Relaxed surfaces of NaBSi3O8 (P-1)

Miller indices refer to the conventional cell with roughly a = 7.4 Å, b = 7.2 Å, c = 6.8 Å, alpha = 106.9°, beta = 100.7°, gamma = 115.3°. A slab's termination, or an adsorbate's site, needn't be the most stable one. Unless it was free, the lattice is the bulk crystal's, which may come from another functional.

A (001) slab (4 B, 4 Na, 32 O and 12 Si atoms), relaxed in r2SCAN+rVV10:
52
Lattice="7.1529 0 0 -3.2142 6.6785 0 0 0 26.99" pbc="T T F"
O 0.805 3.426 7.457
Na 2.86 3.755 7.99
Si -0.218 3.195 8.585
O -1.594 4.165 8.595
O 6.292 1.686 8.7
O 2.047 0.162 8.912
O 3.602 5.765 9.079
O 1.172 6.599 9.1
B 3.265 0.67 9.229
Si -1.967 5.511 9.378
Si 5.905 0.382 9.521
O 3.336 1.965 9.746
O 0.431 3.507 10.075
O -1.801 5.38 10.995
O 6.034 0.506 11.123
Si 3.408 2.104 11.387
Si 0.753 3.428 11.622
O 2.384 3.29 11.832
O 2.908 0.67 11.942
O 4.866 2.478 11.921
B 5.931 1.526 12.188
Si -0.851 5.86 12.229
O 0.428 4.862 12.335
O 0.063 2.198 12.381
Na 3.179 5.364 12.572
O 5.696 0.764 13.444
O -1.757 5.914 13.546
Na 0.759 1.315 14.418
O 3.876 4.48 14.609
O 3.51 1.816 14.655
Si 4.789 0.819 14.761
B -1.993 5.153 14.802
O 1.03 6.008 15.048
O -0.927 4.201 15.069
O 1.554 3.389 15.158
Si 3.185 3.25 15.368
Si 0.531 4.574 15.603
O -2.095 6.172 15.867
O 5.739 1.298 15.995
O 3.508 3.171 16.915
O 0.602 4.713 17.244
Si -1.966 6.296 17.469
Si 5.906 1.168 17.612
B 0.673 6.009 17.761
O 2.766 0.079 17.89
O 0.337 0.913 17.911
O 1.891 6.517 18.078
O -2.353 4.992 18.29
O 5.532 2.514 18.395
Si 4.157 3.484 18.405
Na 1.079 2.923 19
O 3.134 3.253 19.533

A (001) slab (6 B, 6 Na, 48 O and 18 Si atoms), relaxed in r2SCAN+rVV10 with the first 30 atoms held:
78
Lattice="7.1529 0 0 -3.2142 6.6785 0 0 0 33.0562" pbc="T T F"
Na 3.108 5.339 12.699
O 5.736 0.857 13.476
O -1.798 5.821 13.514
Na 0.83 1.339 14.291
O 3.537 1.855 14.712
Si 4.789 0.82 14.765
O 3.874 4.536 14.789
B -1.958 5.178 14.839
O 1.019 5.998 14.917
O -0.92 4.217 15.139
O 1.55 3.404 15.159
Si 3.159 3.263 15.429
Si 0.554 4.624 15.639
O -1.97 6.29 15.817
O 5.725 1.208 16.032
O 3.381 3.132 17.024
O 0.709 4.728 17.239
Si -1.814 6.394 17.417
Si 5.947 1.077 17.627
O 2.873 0.122 17.917
O 0.403 0.935 17.898
O -2.28 5.02 18.139
B 0.697 5.839 18.218
O 5.569 2.484 18.344
Si 4.317 3.52 18.291
O 2.018 6.481 18.268
Na 1.123 3 18.765
O 0.537 5.196 19.542
O 3.37 3.482 19.58
Na 2.784 5.679 20.357
O 0.746 3.365 7.391
Na 2.778 3.757 7.993
Si -0.235 3.176 8.563
O -1.622 4.126 8.586
O 2.043 0.12 8.843
O 6.304 1.671 8.786
O 3.587 5.74 9.081
O 1.165 6.579 9.079
B 3.247 0.634 9.2
Si -1.977 5.487 9.35
Si 5.888 0.344 9.549
O 3.29 1.915 9.75
O 0.487 3.576 10.004
O -1.78 5.39 10.962
O 5.969 0.435 11.159
Si 3.394 2.081 11.383
Si 0.764 3.439 11.559
O 2.388 3.288 11.815
O 4.859 2.469 11.885
O 2.891 0.672 12.008
B 5.924 1.521 12.165
Si -0.857 5.838 12.22
O 0.071 2.18 12.26
O 0.428 4.848 12.308
O -1.689 6.169 20.748
O 1.882 2.159 20.796
Si -0.404 5.18 20.836
B 3.183 2.819 20.891
O -0.937 3.667 21.048
O -0.435 1.052 21.241
O 4.247 1.87 21.171
Si 1.189 0.9 21.498
Si 5.712 2.258 21.673
O 3.137 3.904 21.897
O 0.519 5.628 22.094
O 1.467 0.763 23.052
O 5.816 2.424 23.306
Si 3.218 3.995 23.507
Si 0.716 5.53 23.706
B -1.294 3.705 23.856
O 4.727 4.439 23.977
O 2.305 5.278 23.975
O -0.089 4.219 24.213
O 2.802 2.668 24.27
O 3.575 0.213 24.47
Si 2.188 1.163 24.493
Na 6.328 0.582 25.063
O 1.207 0.974 25.665
